Relaxed structures from a DFT study of gaseous Te(NH2)(NEtMe); name: amido(ethylmethylamido)tellurium

They can include metastable forms and fragments. An ion may have rearranged or come apart. Learned potentials proposed many of the starting structures.

The neutral form of Te(NH2)(NEtMe) (3 C, 10 H, 2 N and 1 Te atoms, singlet), relaxed in ωB97X-D3(BJ):
16
pbc="F F F"
Te -0.435 0.115 -2.005
N -2.338 -0.162 -1.445
H -2.67 0.463 -0.724
H -2.59 -1.118 -1.236
C 0.95 1.886 0.556
C 0.513 0.45 0.802
N 0.617 -0.407 -0.38
C 0.535 -1.82 -0.035
H 0.935 2.455 1.499
H 1.973 1.912 0.149
H 0.288 2.396 -0.16
H -0.515 0.429 1.225
H 1.165 0.006 1.575
H 0.67 -2.435 -0.936
H 1.334 -2.074 0.683
H -0.433 -2.096 0.432

The cation of Te(NH2)(NEtMe) (3 C, 10 H, 2 N and 1 Te atoms, charge +1, doublet), relaxed in ωB97X-D3(BJ):
16
pbc="F F F"
Te -1.022 0.815 -1.202
N -2.44 -0.501 -1.449
H -2.471 -0.965 -2.348
H -3.358 -0.241 -1.113
C 1.592 1.711 0.134
C 1.237 0.34 0.683
N 0.001 -0.223 0.134
C -0.388 -1.534 0.624
H 2.527 2.056 0.599
H 1.769 1.689 -0.954
H 0.823 2.464 0.372
H 1.116 0.376 1.78
H 2.043 -0.386 0.476
H -1.321 -1.86 0.15
H 0.414 -2.257 0.399
H -0.523 -1.486 1.716

The anion of Te(NH2)(NEtMe) (3 C, 10 H, 2 N and 1 Te atoms, charge -1, doublet), relaxed in ωB97X-D3(BJ):
16
pbc="F F F"
Te -0.076 0.316 -1.832
N -1.734 0.347 -3.302
H -2.558 0.745 -2.859
H -1.979 -0.612 -3.54
C 0.376 1.713 1.411
C 0.224 0.198 1.305
N 0.83 -0.337 0.104
C 0.928 -1.774 0.192
H -0.084 2.095 2.341
H 1.443 1.99 1.403
H -0.104 2.202 0.55
H 0.705 -0.269 2.195
H -0.859 -0.067 1.383
H 1.578 -2.082 1.043
H -0.054 -2.285 0.342
H 1.364 -2.178 -0.736
